Relaxed surfaces of BaZnTe2O7 (Ama2)

Miller indices refer to the conventional cell with roughly a = 5.5 Å, b = 15.3 Å, c = 7.3 Å. A slab's termination, or an adsorbate's site, needn't be the most stable one. Unless it was free, the lattice is the bulk crystal's, which may come from another functional.

A (010) slab (4 Ba, 28 O, 8 Te and 4 Zn atoms), relaxed in r2SCAN:
44
Lattice="5.5598 0 0 0 7.3232 0 0 0 29.9889" pbc="T T F"
Ba 4.17 7.278 8.404
O 0 5.077 8.752
O 2.779 5.077 8.752
O 2.852 2.229 8.981
O 5.488 2.229 8.981
O 1.39 0.01 9.076
Zn 4.17 3.756 9.328
Te 1.39 5.549 9.907
Te 1.39 1.83 10.039
O 1.39 3.894 10.893
O 2.792 6.389 11.113
O 5.548 6.389 11.113
O 4.17 3.912 11.392
Te 4.17 1.829 12.28
Te 4.17 5.593 12.332
Zn 1.39 3.797 12.928
O 4.17 0.029 13.21
O 0.031 2.298 13.379
O 2.748 2.298 13.379
O 2.81 5.083 13.533
O 5.53 5.083 13.533
Ba 1.39 0.022 14.385
Ba 4.17 3.684 15.604
O 0.03 1.422 16.455
O 2.75 1.422 16.455
O 2.811 5.959 16.61
O 5.528 5.959 16.61
O 1.39 3.69 16.779
Zn 4.17 0.135 17.061
Te 1.39 1.932 17.657
Te 1.39 5.49 17.709
O 1.39 0.25 18.597
O 0.012 2.727 18.876
O 2.768 2.727 18.876
O 4.17 0.232 19.096
Te 4.17 5.492 19.95
Te 4.17 1.887 20.082
Zn 1.39 0.095 20.661
O 4.17 3.672 20.913
O 0.072 5.891 21.008
O 2.708 5.891 21.008
O 0 1.415 21.237
O 2.78 1.415 21.237
Ba 1.39 3.616 21.585

A (031) slab (6 Ba, 42 O, 12 Te and 6 Zn atoms), relaxed in r2SCAN with the first 27 atoms held:
66
Lattice="5.5598 0 0 0 13.4163 0 0 0 28.3609" pbc="T T F"
Zn 4.17 4.117 12.104
O 2.814 10.188 12.052
O 5.526 10.188 12.052
O 0.034 5.523 12.326
O 2.746 5.523 12.326
Ba 4.17 7.861 12.936
O 4.17 12.238 13.092
Te 4.17 0.825 13.344
O 1.39 3.341 13.427
Te 1.39 5.257 13.608
O 4.17 3.059 13.829
O 1.39 7.199 13.899
Ba 1.39 11.557 14.042
O 0.033 0.59 14.512
O 2.747 0.59 14.512
Zn 1.39 2.08 15.01
O 0 5.228 15.05
O 2.78 5.228 15.05
O 2.813 9.137 15.078
O 5.527 9.137 15.078
Te 4.17 3.882 15.569
Te 1.39 8.119 15.697
O 2.814 2.767 16.256
O 5.526 2.767 16.256
Zn 4.17 10.113 16.309
O 0.034 11.519 16.531
O 2.746 11.519 16.531
O 0.04 12.948 8.071
O 2.74 12.948 8.071
Zn 4.17 11.731 8.3
O 4.17 6.055 8.941
Ba 4.17 1.528 9.135
Te 4.17 7.924 9.096
O 1.39 10.781 9.223
Te 1.39 12.617 9.375
O 1.39 1.191 9.685
O 4.17 10.47 9.66
Ba 1.39 5.68 10.009
O 0.044 7.965 10.304
O 2.735 7.965 10.304
Zn 1.39 9.501 10.722
O 2.803 3.142 10.849
O 5.536 3.142 10.849
O 2.827 12.709 10.793
O 5.513 12.709 10.793
Te 4.17 11.284 11.382
Te 1.39 2.128 11.523
Ba 4.17 0.465 17.327
O 4.17 4.767 17.302
Te 4.17 6.775 17.6
O 1.39 9.32 17.659
Te 1.39 11.228 17.825
O 4.17 8.996 17.939
O 1.39 13.189 18.134
Ba 1.39 4.074 18.26
O 0.076 6.565 18.708
O 2.704 6.565 18.708
O 2.865 11.281 19.192
O 5.474 11.281 19.192
O 0.021 1.835 19.315
O 2.759 1.835 19.315
Zn 1.39 8.048 19.363
Te 4.17 9.809 19.635
Te 1.39 0.749 19.854
O 2.808 8.916 20.469
O 5.532 8.916 20.469
